Relaxed point defects in Ba3InScO5Cu2Te2 (I4mm)

Each is one defect in a periodic cell, named by the atoms that it adds and removes. Nearby atoms may have rearranged, and its site needn't be the most stable one. Unless it was free, the lattice is the bulk crystal's, which may come from another functional.

One interstitial Ba atom (Ba16Cu10In5O25Sc5Te10, charge +2), loosely relaxed in r2SCAN:
71
Lattice="8.5339 4.267 0 4.267 -8.5339 0 2.1335 2.1335 -14.5574" pbc="T T T"
Ba 8.566 -4.27 -14.534
Ba 4.277 0.015 -14.535
Ba 8.504 0.016 -14.541
Ba 8.529 4.241 -14.489
In 6.41 -6.378 -12.566
In 6.397 -2.142 -12.563
In 10.691 -2.113 -12.57
In 10.698 2.112 -12.57
O 10.707 -4.212 -12.472
In 6.41 2.13 -12.535
O 8.596 2.128 -12.494
O 8.546 -2.136 -12.357
O 6.406 -0.048 -12.446
O 4.231 2.147 -12.411
O 10.68 4.265 -12.378
O 6.393 -4.252 -12.274
O 4.269 -2.147 -12.267
O 12.829 -2.115 -12.318
O 10.71 -0.009 -12.252
Ba 8.525 -4.221 -10.717
Ba 4.241 -0.03 -10.711
Ba 8.595 -0.045 -10.719
Ba 8.611 4.312 -10.726
Ba 12.82 0.003 -10.644
Te 6.457 2.143 -9.753
Te 6.425 -2.149 -8.969
Te 6.407 -6.383 -8.943
Te 10.721 -2.11 -8.943
Te 10.714 2.12 -8.918
Cu 4.269 -2.232 -7.354
Cu 8.561 -2.089 -7.404
Cu 2.084 0.02 -7.377
Cu 6.268 -4.196 -7.336
Cu 12.923 -2.099 -7.273
Cu 10.712 -0.087 -7.284
Ba 6.345 2.135 -6.872
Cu 10.688 -3.295 -6.777
Cu 6.363 -0.967 -6.795
Cu 9.447 2.098 -6.789
Cu 7.548 -6.348 -6.744
Te 4.249 -4.269 -5.706
Te 8.446 -4.165 -5.687
Te 4.172 -0.072 -5.678
Te 8.553 -0.071 -5.677
Te 8.58 4.303 -5.661
Ba 6.387 -6.381 -3.778
Ba 2.133 -2.156 -3.787
Ba 6.352 -2.136 -3.776
Ba 10.678 -2.128 -3.816
Ba 6.382 2.123 -3.591
O 4.266 -6.405 -2.279
O 8.525 -2.126 -2.315
O 2.123 -0.002 -2.25
O 10.671 -0.019 -2.287
O 6.386 -4.255 -2.239
O 10.66 -4.251 -2.237
O 4.241 -2.141 -2.207
O 6.387 -0.012 -2.168
O 4.241 2.146 -2.18
O 8.538 2.124 -2.214
Sc 4.254 -4.287 -1.961
Sc 8.516 -4.223 -1.962
Sc 8.558 -0.031 -1.962
Sc 8.54 4.28 -1.965
Sc 4.23 -0.012 -1.94
O 4.222 -4.362 -0.06
O 12.779 -4.211 -0.064
O 8.538 -4.115 -0.064
O 8.666 -0.084 -0.064
Ba 10.687 -2.147 -0.005
O 4.209 -0.01 -0.042

One interstitial Cu atom (Ba15Cu11In5O25Sc5Te10, charge +1), relaxed in r2SCAN:
71
Lattice="8.5339 4.267 0 4.267 -8.5339 0 2.1335 2.1335 -14.5574" pbc="T T T"
In 6.453 -6.395 -12.569
In 10.715 -2.123 -12.566
In 6.444 2.125 -12.55
In 10.725 2.11 -12.559
In 6.44 -2.12 -12.533
O 10.754 4.26 -12.351
O 6.452 -4.262 -12.307
O 10.722 -4.265 -12.338
O 4.312 -2.133 -12.269
O 8.583 -2.122 -12.301
O 12.853 -2.12 -12.328
O 4.313 2.137 -12.289
O 8.585 2.111 -12.322
O 6.458 0.007 -12.238
O 10.731 -0.009 -12.235
Ba 8.64 4.266 -10.784
Ba 8.586 -4.255 -10.687
Ba 4.331 0.005 -10.611
Ba 8.611 0 -10.61
Ba 12.877 0.004 -10.613
Te 6.512 -6.381 -8.851
Te 6.509 -2.12 -8.846
Te 10.807 -2.14 -8.768
Te 10.785 2.146 -8.815
Te 6.528 2.163 -8.78
Cu 7.868 4.282 -7.842
Cu 9.783 -4.255 -7.645
Cu 6.273 -4.228 -7.294
Cu 4.444 -2.144 -7.269
Cu 8.615 -2.075 -7.262
Cu 1.908 0.032 -7.314
Cu 6.265 -0.008 -7.272
Cu 10.553 0.037 -7.254
Cu 4.35 2.071 -7.265
Cu 13.085 -2.106 -7.166
Cu 8.765 2.095 -7.192
Te 4.155 -0.021 -5.761
Te 4.193 -4.269 -5.73
Te 8.447 -0.002 -5.719
Te 8.376 -4.266 -5.636
Te 8.56 4.25 -5.469
Ba 6.389 -6.398 -3.885
Ba 2.134 -2.171 -3.901
Ba 6.345 -2.123 -3.923
Ba 10.637 -2.13 -3.934
Ba 6.347 2.104 -3.932
O 4.257 -6.404 -2.251
O 10.663 -4.278 -2.273
O 4.256 -2.146 -2.263
O 8.513 -2.14 -2.305
O 6.389 -0.005 -2.255
O 10.665 -0.02 -2.26
O 8.52 2.114 -2.253
O 6.393 -4.268 -2.248
O 2.136 -0.014 -2.249
O 4.258 2.127 -2.235
Sc 4.266 -4.278 -1.987
Sc 8.533 -4.253 -2.013
Sc 4.253 -0.017 -1.992
Sc 8.533 -0.021 -2.011
Sc 8.536 4.258 -2.021
Ba 6.423 -6.396 -0.058
O 8.555 -4.222 -0.076
Ba 2.128 -2.138 -0.05
Ba 6.412 -2.136 -0.059
Ba 10.708 -2.145 -0.067
O 8.563 -0.056 -0.072
O 0.022 0.004 -0.081
O 4.275 -0.038 -0.059
Ba 6.414 2.129 -0.114
O 4.275 -4.253 -0.048

One interstitial In atom (Ba15Cu10In6O25Sc5Te10, charge +3), relaxed in r2SCAN:
71
Lattice="8.5339 4.267 0 4.267 -8.5339 0 2.1335 2.1335 -14.5574" pbc="T T T"
Ba 8.568 -4.229 -14.53
Ba 4.262 0.009 -14.524
Ba 8.532 0.019 -14.516
Ba 12.827 -0.002 -14.546
Ba 8.556 4.285 -14.473
In 6.452 -6.346 -12.525
In 6.41 -2.108 -12.523
In 10.685 -2.1 -12.529
In 10.697 2.15 -12.51
In 6.428 2.15 -12.518
O 12.834 -2.093 -12.357
O 10.718 -4.23 -12.327
O 8.552 -2.112 -12.296
O 8.567 2.172 -12.305
O 10.712 4.305 -12.337
O 6.417 -4.231 -12.243
O 4.283 -2.089 -12.243
O 6.444 0.017 -12.246
O 10.681 0.017 -12.245
O 4.303 2.166 -12.234
Ba 8.576 -4.205 -10.651
Ba 8.616 4.365 -10.701
Ba 4.299 0.032 -10.615
Ba 8.604 -0.01 -10.621
Ba 12.787 0.019 -10.649
Te 6.57 2.286 -9.242
Te 6.365 -6.338 -8.964
Te 6.433 -2.199 -8.981
Te 10.743 2.199 -8.865
Te 10.717 -2.07 -8.753
Cu 4.33 -2.392 -7.381
Cu 8.513 -2.211 -7.358
Cu 1.938 0.075 -7.385
Cu 6.287 -4.233 -7.291
Cu 10.738 -4.205 -7.294
Cu 12.917 -2.209 -7.255
Cu 10.658 0.113 -7.285
Cu 8.725 2.218 -7.29
Cu 6.34 -0.894 -6.894
Cu 3.429 2.112 -6.889
In 6.073 1.737 -6.721
Te 8.546 -4.292 -5.786
Te 4.114 -0.148 -5.792
Te 8.476 0.035 -5.814
Te 4.23 -4.311 -5.698
Te 8.525 4.251 -5.666
Ba 10.664 -2.144 -3.861
Ba 6.389 -6.386 -3.801
Ba 2.093 -2.173 -3.811
Ba 6.374 -2.157 -3.797
Ba 6.414 2.156 -3.572
O 4.263 -6.392 -2.268
O 4.24 -2.137 -2.26
O 8.529 -2.138 -2.304
O 2.137 -0.001 -2.282
O 10.654 -0.027 -2.269
O 6.394 -4.262 -2.235
O 10.678 -4.233 -2.171
O 6.393 -0.026 -2.196
O 4.248 2.142 -2.183
O 8.548 2.127 -2.152
Sc 4.253 -4.266 -1.956
Sc 8.522 -4.237 -1.936
Sc 4.243 -0.019 -1.934
Sc 8.546 -0.034 -1.928
Sc 8.569 4.303 -1.936
O 4.363 -8.453 -0.025
O 4.247 -4.264 -0.032
O 8.506 -4.186 -0.028
O 8.577 -0.073 -0.015
O 4.227 -0.033 -0.019

One interstitial In atom (Ba15Cu10In6O25Sc5Te10, charge +1), loosely relaxed in r2SCAN:
71
Lattice="8.5339 4.267 0 4.267 -8.5339 0 2.1335 2.1335 -14.5574" pbc="T T T"
Ba 8.561 -4.273 -14.54
Ba 4.279 0.027 -14.54
Ba 8.507 0.018 -14.542
Ba 8.518 4.242 -14.534
In 6.404 -6.377 -12.555
In 10.687 -2.108 -12.557
In 10.691 2.124 -12.555
In 6.395 -2.138 -12.55
In 6.406 2.139 -12.503
O 8.583 2.13 -12.451
O 10.7 -4.215 -12.441
O 6.402 -0.033 -12.416
O 4.237 2.156 -12.402
O 10.679 4.273 -12.356
O 6.391 -4.25 -12.256
O 4.267 -2.143 -12.253
O 8.543 -2.129 -12.335
O 12.822 -2.104 -12.291
O 10.7 0 -12.238
Ba 8.519 -4.218 -10.675
Ba 4.238 -0.019 -10.678
Ba 8.582 -0.038 -10.67
Ba 8.6 4.32 -10.692
Ba 12.82 0 -10.597
Te 6.434 2.147 -9.612
Te 6.396 -6.394 -8.887
Te 6.429 -2.163 -8.885
Te 10.686 -2.084 -8.889
Te 10.722 2.157 -8.871
Cu 6.34 -4.295 -7.28
Cu 4.315 -2.205 -7.283
Cu 8.551 -2.107 -7.299
Cu 12.834 -2.14 -7.28
Cu 2.089 0.029 -7.288
Cu 10.708 0.017 -7.28
Cu 10.646 -3.62 -6.885
Cu 6.389 -0.643 -6.858
Cu 3.651 2.139 -6.853
In 6.378 2.124 -6.935
Cu 9.152 2.104 -6.885
Te 4.261 -4.286 -5.696
Te 8.456 -4.189 -5.648
Te 4.179 -0.088 -5.647
Te 8.586 -0.065 -5.638
Te 8.566 4.307 -5.647
Ba 10.679 -2.14 -3.853
Ba 6.403 -6.388 -3.825
Ba 2.13 -2.159 -3.821
Ba 6.357 -2.135 -3.816
Ba 6.38 2.12 -3.727
O 4.267 -6.406 -2.273
O 8.528 -2.129 -2.293
O 10.672 -0.019 -2.264
O 6.391 -4.263 -2.228
O 10.663 -4.256 -2.244
O 4.25 -2.141 -2.2
O 2.125 -0.004 -2.23
O 6.39 -0.013 -2.178
O 4.246 2.14 -2.185
O 8.538 2.125 -2.22
Sc 4.259 -4.285 -1.967
Sc 8.527 -4.235 -1.976
Sc 8.55 -0.022 -1.973
Sc 8.53 4.271 -1.974
Sc 4.242 -0.006 -1.943
O 4.233 -4.349 -0.053
O 8.552 -4.153 -0.06
O 12.761 -4.221 -0.059
O 8.631 -0.063 -0.058
Ba 10.674 -2.136 -0.014
O 4.237 -0.004 -0.027

One interstitial In atom (Ba15Cu10In6O25Sc5Te10, charge +2, atomic moments summing to 0.7 μB), loosely relaxed in r2SCAN:
71
Lattice="8.5339 4.267 0 4.267 -8.5339 0 2.1335 2.1335 -14.5574" pbc="T T T"
Ba 8.567 -4.237 -14.534
Ba 4.263 0.006 -14.53
Ba 8.529 0.023 -14.52
Ba 8.547 4.278 -14.481
In 6.45 -6.348 -12.53
In 6.412 -2.106 -12.526
In 10.685 -2.095 -12.527
In 6.427 2.155 -12.506
In 10.699 2.152 -12.516
O 12.836 -2.086 -12.356
O 6.422 -4.23 -12.255
O 10.716 -4.223 -12.344
O 8.55 -2.106 -12.298
O 6.442 0.017 -12.272
O 4.297 2.174 -12.253
O 8.571 2.179 -12.338
O 10.718 4.306 -12.338
O 4.286 -2.087 -12.249
O 10.689 0.021 -12.244
Ba 8.629 4.372 -10.693
Ba 8.572 -4.203 -10.641
Ba 4.305 0.043 -10.609
Ba 8.594 0.012 -10.623
Ba 12.813 0.026 -10.637
Te 6.552 2.28 -9.253
Te 6.448 -2.185 -8.969
Te 6.384 -6.339 -8.943
Te 10.768 2.208 -8.883
Te 10.731 -2.024 -8.836
Cu 4.361 -2.39 -7.354
Cu 8.563 -2.186 -7.364
Cu 1.951 0.065 -7.366
Cu 6.289 -4.223 -7.279
Cu 12.908 -2.218 -7.268
Cu 10.662 0.124 -7.308
Cu 10.643 -4.003 -7.238
Cu 8.816 2.15 -7.242
Cu 6.371 -0.84 -6.884
Cu 3.455 2.103 -6.844
In 6.137 1.839 -6.713
Te 4.11 -0.184 -5.762
Te 8.528 -0.039 -5.763
Te 4.217 -4.341 -5.702
Te 8.483 -4.254 -5.741
Te 8.488 4.228 -5.699
Ba 10.658 -2.167 -3.872
Ba 6.378 -6.408 -3.817
Ba 2.085 -2.187 -3.84
Ba 6.354 -2.162 -3.812
Ba 6.393 2.128 -3.585
O 4.257 -6.408 -2.268
O 8.517 -2.147 -2.296
O 2.125 -0.019 -2.281
O 10.652 -0.041 -2.266
O 6.384 -4.274 -2.236
O 10.666 -4.249 -2.167
O 4.228 -2.152 -2.247
O 6.383 -0.043 -2.167
O 4.23 2.128 -2.167
O 8.544 2.115 -2.155
Sc 4.246 -4.28 -1.962
Sc 8.511 -4.246 -1.944
Sc 4.229 -0.034 -1.936
Sc 8.545 -0.042 -1.939
Sc 8.556 4.286 -1.945
O 4.351 -8.462 -0.034
O 4.244 -4.28 -0.037
O 8.501 -4.182 -0.032
Ba 10.688 -2.14 0
O 8.593 -0.08 -0.025
O 4.211 -0.039 -0.019

O in place of one Ba atom (Ba14Cu10In5O26Sc5Te10, charge -2), loosely relaxed in r2SCAN:
70
Lattice="8.5339 4.267 0 4.267 -8.5339 0 2.1335 2.1335 -14.5574" pbc="T T T"
Ba 8.521 -0.058 -14.531
Ba 4.327 -0.044 -14.51
Ba 12.855 -0.015 -14.519
Ba 8.575 -4.278 -14.329
O 6.331 -4.301 -12.62
O 8.61 -2.041 -12.567
O 4.304 1.979 -12.564
In 6.461 -6.408 -12.497
O 10.862 -4.288 -12.539
In 6.484 -2.186 -12.486
In 10.715 -2.167 -12.478
O 4.27 -2.124 -12.463
In 6.424 2.141 -12.51
In 10.678 2.093 -12.517
O 6.456 0.003 -12.371
O 12.854 -2.126 -12.176
O 10.738 -0.021 -12.179
O 8.569 2.054 -12.175
O 10.682 4.23 -12.235
Ba 4.372 -0.051 -10.658
Ba 4.432 -4.177 -10.609
Ba 8.516 -0.14 -10.593
Ba 8.58 4.251 -10.602
O 6.21 -2.055 -10.301
Te 6.608 -6.304 -8.976
Te 10.844 -2.131 -8.895
Te 6.386 2.231 -8.939
Te 10.738 2.148 -8.786
Te 6.598 -2.108 -8.333
Cu 13.062 -2.196 -7.386
Cu 2.157 0.181 -7.367
Cu 8.482 2.004 -7.366
Cu 10.623 -4.247 -7.288
Cu 10.637 -0.03 -7.293
Cu 6.357 0.268 -7.28
Cu 4.351 2.033 -7.281
Cu 6.265 -4.441 -7.215
Cu 4.281 -2.302 -7.194
Cu 8.986 -2.207 -7.168
Te 8.547 4.205 -5.811
Te 4.2 -4.412 -5.659
Te 8.493 -4.356 -5.736
Te 4.228 -0.051 -5.708
Te 8.514 -0.058 -5.741
Ba 2.129 -2.184 -3.907
Ba 6.387 -2.192 -3.915
Ba 10.673 -2.202 -3.893
Ba 6.41 2.095 -3.931
Ba 6.392 -6.462 -3.834
O 10.68 -4.32 -2.319
O 4.269 -2.177 -2.305
O 8.531 -2.173 -2.321
O 10.661 -0.053 -2.259
O 6.409 -0.04 -2.346
O 8.538 2.077 -2.314
O 4.26 -6.456 -2.22
O 6.418 -4.305 -2.238
O 2.141 -0.063 -2.235
O 4.291 2.101 -2.243
Sc 4.276 -4.309 -1.972
Sc 8.554 -4.292 -1.958
Sc 4.292 -0.038 -1.984
Sc 8.524 -0.048 -1.99
Sc 8.541 4.204 -1.958
O 4.266 -4.211 -0.057
O 4.405 -0.086 -0.064
O 8.437 -0.048 -0.053
O 8.692 -4.202 -0.038
Ba 6.406 2.114 -0.001
O 8.436 4.104 -0.043

O in place of one Ba atom (Ba14Cu10In5O26Sc5Te10, charge -4), loosely relaxed in r2SCAN:
70
Lattice="8.5339 4.267 0 4.267 -8.5339 0 2.1335 2.1335 -14.5574" pbc="T T T"
Ba 4.32 0.035 -14.543
Ba 8.494 0.051 -14.519
Ba 8.465 -4.25 -14.356
O 10.718 -4.188 -12.749
O 4.152 2.058 -12.729
O 8.622 2.152 -12.653
O 8.507 -1.983 -12.591
O 6.362 -0.061 -12.582
In 6.328 2.201 -12.623
In 6.317 -6.411 -12.511
O 6.199 -4.274 -12.525
In 6.378 -2.162 -12.523
In 10.62 -2.102 -12.544
In 10.713 2.226 -12.532
O 10.676 0.051 -12.272
O 12.73 -2.146 -12.125
O 4.256 -2.039 -12.124
O 10.609 4.308 -12.093
Ba 8.373 0.162 -10.704
Ba 12.773 0.014 -10.596
Ba 4.447 0.354 -10.555
O 6.578 2.002 -10.645
Ba 8.209 4.099 -10.57
Te 6.418 -2.152 -8.895
Te 10.436 -2.114 -8.903
Te 10.681 2.202 -8.863
Te 6.289 -6.371 -8.818
Te 6.322 2.176 -7.89
Cu 12.538 -2.084 -7.367
Cu 10.699 0.031 -7.354
Cu 6.504 -4.234 -7.284
Cu 4.309 -1.991 -7.305
Cu 2.148 0.045 -7.281
Cu 8.408 -2.158 -7.193
Cu 6.386 -0.295 -7.085
Cu 8.812 2.143 -7.082
Cu 10.61 -3.893 -7.037
Cu 3.855 2.207 -6.998
Te 4.281 -4.213 -5.775
Te 8.607 -0.052 -5.632
Te 4.18 -0.021 -5.579
Te 8.596 4.386 -5.649
Te 8.448 -4.174 -5.529
Ba 6.398 2.158 -4.065
Ba 2.106 -2.135 -3.914
Ba 6.361 -2.088 -3.872
Ba 10.689 -2.109 -3.934
Ba 6.377 -6.351 -3.838
O 10.644 -4.252 -2.384
O 10.67 0.012 -2.35
O 8.508 2.151 -2.358
O 4.237 -6.394 -2.252
O 4.234 -2.126 -2.269
O 8.533 -2.084 -2.298
O 6.403 0.039 -2.272
O 4.264 2.165 -2.278
O 6.374 -4.226 -2.225
O 2.091 0.012 -2.229
Sc 4.239 -4.259 -1.983
Sc 8.537 -4.22 -2.016
Sc 4.238 0.036 -2.038
Sc 8.546 0.035 -2.023
Sc 8.48 4.254 -1.994
O 12.536 -4.356 -0.076
O 4.112 -4.31 -0.081
O 8.659 -4.084 -0.1
O 4.278 -0.033 -0.139
O 8.731 0.088 -0.091
Ba 10.648 -2.114 -0.004
Ba 6.332 2.119 -0.023

O in place of one Ba atom (Ba14Cu10In5O26Sc5Te10, charge -3, atomic moments summing to 0.7 μB), loosely relaxed in r2SCAN:
70
Lattice="8.5339 4.267 0 4.267 -8.5339 0 2.1335 2.1335 -14.5574" pbc="T T T"
Ba 8.505 -0.06 -14.554
Ba 4.326 -0.053 -14.508
Ba 12.855 -0.003 -14.516
Ba 8.579 -4.282 -14.335
O 6.334 -4.329 -12.678
O 4.219 -2.134 -12.576
O 8.628 -2.05 -12.637
O 4.307 1.987 -12.581
In 6.459 -6.422 -12.504
O 10.866 -4.277 -12.539
In 6.482 -2.196 -12.528
In 10.724 -2.149 -12.498
O 6.451 0.035 -12.481
In 10.645 2.078 -12.52
In 6.43 2.152 -12.534
O 12.854 -2.117 -12.157
O 10.667 4.227 -12.231
O 10.728 -0.029 -12.148
O 8.556 2.054 -12.132
Ba 4.401 -0.089 -10.677
Ba 4.483 -4.112 -10.602
Ba 8.44 -0.219 -10.583
Ba 8.556 4.262 -10.59
O 6.201 -2 -10.483
Te 6.615 -6.32 -8.979
Te 6.395 2.221 -8.881
Te 10.822 -2.089 -8.835
Te 10.704 2.163 -8.827
Te 6.553 -2.134 -8.158
Cu 13.08 -2.227 -7.378
Cu 2.162 0.168 -7.366
Cu 10.602 -4.191 -7.283
Cu 10.614 0.055 -7.284
Cu 4.342 2.035 -7.268
Cu 8.512 1.962 -7.339
Cu 4.156 -2.27 -7.153
Cu 6.374 0.27 -7.185
Cu 6.36 -4.52 -7.133
Cu 8.953 -2.211 -7.082
Te 8.554 4.194 -5.804
Te 4.208 -4.42 -5.657
Te 8.55 -4.388 -5.651
Te 4.206 -0.031 -5.662
Te 8.567 -0.032 -5.648
Ba 6.388 -2.201 -3.977
Ba 2.15 -2.178 -3.89
Ba 10.69 -2.211 -3.892
Ba 6.425 2.096 -3.929
Ba 6.39 -6.459 -3.831
O 6.41 -0.047 -2.388
O 10.696 -4.322 -2.322
O 4.283 -2.177 -2.306
O 8.535 -2.173 -2.341
O 4.298 2.105 -2.252
O 8.547 2.076 -2.31
O 4.268 -6.459 -2.216
O 6.427 -4.302 -2.247
O 2.147 -0.06 -2.231
O 10.665 -0.058 -2.24
Sc 4.285 -4.309 -1.989
Sc 8.564 -4.291 -1.981
Sc 8.516 -0.054 -2.004
Sc 4.302 -0.031 -2.009
Sc 8.548 4.198 -1.959
O 4.277 -4.221 -0.082
O 8.729 -4.194 -0.06
O 8.361 -0.062 -0.069
O 4.437 -0.036 -0.093
O 8.434 4.071 -0.051
Ba 6.405 2.12 -0.013

O in place of one Cu atom (Ba15Cu9In5O26Sc5Te10, charge -1), loosely relaxed in r2SCAN:
70
Lattice="8.5339 4.267 0 4.267 -8.5339 0 2.1335 2.1335 -14.5574" pbc="T T T"
In 6.439 -2.132 -12.567
In 10.717 -2.124 -12.566
In 10.694 2.12 -12.562
In 6.437 2.154 -12.568
In 6.456 -6.415 -12.548
O 6.442 0.014 -12.369
O 6.454 -4.273 -12.335
O 10.723 -4.25 -12.297
O 4.3 -2.135 -12.342
O 8.578 -2.129 -12.343
O 12.854 -2.135 -12.317
O 10.717 -0.002 -12.276
O 4.317 2.138 -12.287
O 8.561 2.145 -12.295
O 10.716 4.248 -12.319
Ba 8.592 -4.26 -10.627
Ba 4.328 0.006 -10.623
Ba 8.566 0.01 -10.639
Ba 12.876 0.002 -10.634
Ba 8.6 4.277 -10.617
Te 6.509 -6.382 -8.873
Te 6.504 -2.14 -8.867
Te 10.737 -2.114 -8.881
Te 10.737 2.128 -8.889
Te 6.495 2.163 -8.823
Cu 12.926 -2.355 -7.384
Cu 4.392 -1.942 -7.371
Cu 2.07 0.013 -7.371
Cu 10.598 -4.186 -7.276
Cu 8.65 -2.151 -7.279
Cu 6.258 0.003 -7.343
Cu 10.502 0.01 -7.272
Cu 8.674 2.078 -7.282
Cu 4.376 2.175 -7.278
Te 4.332 -4.285 -6.268
Te 8.49 -4.256 -5.737
Te 4.185 0.033 -5.727
Te 8.44 -0.023 -5.731
Te 8.525 4.209 -5.732
O 4.22 -4.259 -4.242
Ba 6.325 -6.337 -3.96
Ba 2.193 -2.225 -3.952
Ba 6.31 -2.206 -3.969
Ba 10.73 -2.078 -3.974
Ba 6.382 2.144 -3.968
O 10.703 -4.261 -2.299
O 8.531 -2.137 -2.347
O 2.142 -0.008 -2.343
O 6.379 -0.011 -2.328
O 8.545 2.105 -2.322
O 4.254 2.155 -2.332
O 4.284 -6.444 -2.19
O 6.436 -4.256 -2.191
O 4.253 -2.103 -2.172
O 10.631 -0.023 -2.172
Sc 4.266 -4.278 -2.082
Sc 8.566 -4.248 -2.043
Sc 4.255 0.024 -2.037
Sc 8.51 -0.029 -2.032
Sc 8.566 4.235 -2.025
Ba 6.402 -6.361 -0.09
O 4.285 -4.281 -0.088
O 8.615 -4.249 -0.091
Ba 2.173 -2.181 -0.079
Ba 6.38 -2.158 -0.099
Ba 10.729 -2.123 -0.093
O 0.053 -0.071 -0.077
O 8.469 -0.026 -0.084
O 4.278 0.09 -0.09
Ba 6.428 2.139 -0.062

O in place of one Sc atom (Ba15Cu10In5O26Sc4Te10, charge -3), loosely relaxed in r2SCAN:
70
Lattice="8.5339 4.267 0 4.267 -8.5339 0 2.1335 2.1335 -14.5574" pbc="T T T"
O 6.31 -2.108 -14.55
O 6.345 2.013 -14.555
O 10.648 -2.147 -14.472
In 6.456 -6.367 -12.512
In 6.397 -2.142 -12.502
In 6.435 2.112 -12.508
In 10.656 2.186 -12.524
In 10.684 -2.126 -12.448
O 10.702 -4.283 -12.193
O 4.261 -2.082 -12.177
O 8.532 -2.123 -12.179
O 12.848 -2.101 -12.235
O 10.686 0.047 -12.234
O 6.437 -4.254 -12.12
O 6.408 -0.012 -12.146
O 4.311 2.131 -12.117
O 8.55 2.153 -12.134
O 10.715 4.304 -12.125
Ba 8.584 -4.253 -10.573
Ba 8.568 0.024 -10.593
Ba 12.82 0.054 -10.62
Ba 8.574 4.292 -10.595
Ba 4.296 0.015 -10.529
Te 10.764 -2.043 -8.867
Te 6.444 -6.365 -8.831
Te 6.434 -2.104 -8.829
Te 6.482 2.153 -8.802
Te 10.712 2.184 -8.73
Cu 8.656 -1.902 -7.354
Cu 6.058 -4.23 -7.302
Cu 10.899 -4.158 -7.332
Cu 6.307 -0.003 -7.26
Cu 4.339 1.795 -7.31
Cu 4.358 -2.239 -7.191
Cu 12.907 -2.218 -7.248
Cu 2.135 0.134 -7.185
Cu 10.448 0.075 -7.196
Cu 8.584 2.15 -7.174
Te 8.478 -4.315 -6.312
Te 4.112 -4.376 -5.664
Te 4.264 -0.113 -5.627
Te 8.388 0.003 -5.634
Te 8.54 4.282 -5.625
O 8.536 -4.26 -4.356
Ba 2.101 -2.171 -3.897
Ba 6.573 -6.25 -3.782
Ba 6.546 -2.357 -3.766
Ba 10.437 -2.321 -3.759
Ba 6.192 2.314 -3.767
O 4.252 -6.424 -2.278
O 4.226 -2.217 -2.305
O 2.179 -0.046 -2.339
O 6.376 -0.014 -2.288
O 10.59 0.003 -2.29
O 8.526 2.179 -2.344
O 6.144 -4.31 -2.139
O 10.894 -4.268 -2.088
O 8.491 -1.906 -2.093
O 4.256 1.873 -2.129
Sc 4.151 -4.34 -1.957
Sc 4.29 -0.121 -1.966
Sc 8.462 0.095 -1.962
Sc 8.63 4.29 -1.962
Ba 6.612 -6.24 -0.219
Ba 6.567 -2.396 -0.209
Ba 10.418 -2.336 -0.205
Ba 6.193 2.34 -0.208
Ba 2.141 -2.153 -0.001
O 0.198 -0.047 0.001
O 8.547 0.199 -0.006

O in place of one Sc atom (Ba15Cu10In5O26Sc4Te10, charge -5), loosely relaxed in r2SCAN:
70
Lattice="8.5339 4.267 0 4.267 -8.5339 0 2.1335 2.1335 -14.5574" pbc="T T T"
O 10.664 -2.129 -14.413
In 6.539 -6.355 -12.563
In 6.281 -2.169 -12.557
In 6.439 1.995 -12.556
In 10.622 2.265 -12.577
O 8.357 -2.142 -12.494
O 12.999 -2.111 -12.537
O 10.665 0.191 -12.484
O 6.408 4.071 -12.51
In 10.678 -2.138 -12.34
O 6.415 -4.26 -12.051
O 4.217 -2.098 -12.101
O 8.537 2.134 -12.055
O 10.692 4.314 -12.077
O 6.383 -0.054 -12.049
O 4.319 2.103 -12.048
Ba 8.656 -4.175 -10.686
Ba 8.641 -0.094 -10.683
Ba 12.697 -0.062 -10.706
Ba 8.454 4.372 -10.705
Ba 4.262 -0.021 -10.481
Te 6.404 -6.369 -8.876
Te 6.399 -2.161 -8.806
Te 6.489 2.105 -8.827
Te 10.636 2.159 -8.675
Te 10.717 -2.046 -8.483
Cu 4.306 1.904 -7.365
Cu 6.094 -4.302 -7.289
Cu 10.959 -4.336 -7.252
Cu 6.43 -0.034 -7.269
Cu 4.287 -2.319 -7.185
Cu 12.993 -2.19 -7.151
Cu 8.479 -1.783 -7.192
Cu 2.16 0.165 -7.185
Cu 8.49 2.194 -7.117
Cu 10.498 0.099 -7
Te 8.516 -4.238 -6.246
Te 4.32 -0.045 -5.694
Te 4.221 -4.357 -5.555
Te 8.372 0.104 -5.495
Te 8.59 4.305 -5.546
O 8.505 -4.316 -4.268
Ba 2.15 -2.138 -3.957
Ba 6.615 -6.249 -3.737
Ba 6.563 -2.363 -3.72
Ba 10.432 -2.314 -3.745
Ba 6.203 2.347 -3.714
O 4.261 -6.407 -2.389
O 4.24 -2.237 -2.394
O 2.237 -0.042 -2.404
O 6.386 -0.005 -2.381
O 10.567 0.024 -2.394
O 8.567 2.231 -2.387
O 8.499 -1.873 -2.052
Sc 4.124 -4.347 -1.99
O 6.132 -4.313 -2.041
O 10.933 -4.239 -2.033
Sc 4.329 -0.151 -1.974
Sc 8.455 0.137 -2.003
O 4.288 1.859 -2.023
Sc 8.681 4.329 -1.988
Ba 6.665 -6.187 -0.118
Ba 6.609 -2.419 -0.128
Ba 10.385 -2.347 -0.137
Ba 2.126 -2.152 -0.124
O 0.436 0.036 -0.053
O 8.495 0.392 -0.065
Ba 6.184 2.404 -0.118
O 3.884 -4.292 -0.05
O 4.292 -0.43 -0.043
